Relaxed crystal structures

Sc4C5 (Pbam), relaxed in r2SCAN:
{"group": "Pbam", "cell": {"a": 6.122, "b": 11.16, "c": 3.383}, "sites": [["Sc", "4g", 0.1048, 0.1937, 0], ["Sc", "4h", 0.2402, 0.9569, 0.5], ["C", "2a", 0, 0, 0], ["C", "4h", 0.096, 0.6502, 0.5], ["C", "4h", 0.1417, 0.7664, 0.5]]}

Sc6CP2 (P21/c), relaxed in r2SCAN:
{"group": "P2_1/c", "cell": {"a": 5.788, "b": 6.826, "c": 10.107, "beta": 122.73}, "sites": [["Sc", "4e", 0.118, 0.0332, 0.2496], ["Sc", "4e", 0.2011, 0.6965, 0.0552], ["Sc", "4e", 0.3786, 0.1693, 0.0543], ["C", "2a", 0, 0, 0], ["P", "4e", 0.3148, 0.1167, 0.7528]]}

Y6CN2 (C2/m), relaxed in r2SCAN:
{"group": "C2/m", "cell": {"a": 15.684, "b": 3.548, "c": 7.237, "beta": 104.94}, "sites": [["Y", "4i", 0.1623, 0, 0.0994], ["Y", "4i", 0.1726, 0, 0.5692], ["Y", "4i", 0.4945, 0, 0.7613], ["C", "2a", 0, 0, 0], ["N", "4i", 0.3311, 0, 0.6632]]}

Sc6CAs2 (P21/c), relaxed in r2SCAN:
{"group": "P2_1/c", "cell": {"a": 5.846, "b": 6.967, "c": 10.244, "beta": 122.6}, "sites": [["Sc", "4e", 0.1247, 0.03, 0.2491], ["Sc", "4e", 0.1948, 0.7008, 0.0515], ["Sc", "4e", 0.3748, 0.1682, 0.0501], ["C", "2a", 0, 0, 0], ["As", "4e", 0.3169, 0.1141, 0.7502]]}
